Relaxed crystal structures

Li3OF (Pm-3m), relaxed in r2SCAN:
{"group": "Pm-3m", "cell": {"a": 3.502}, "sites": [["Li", "3c", 0, 0.5, 0.5], ["O", "1a", 0, 0, 0], ["F", "1b", 0.5, 0.5, 0.5]]}
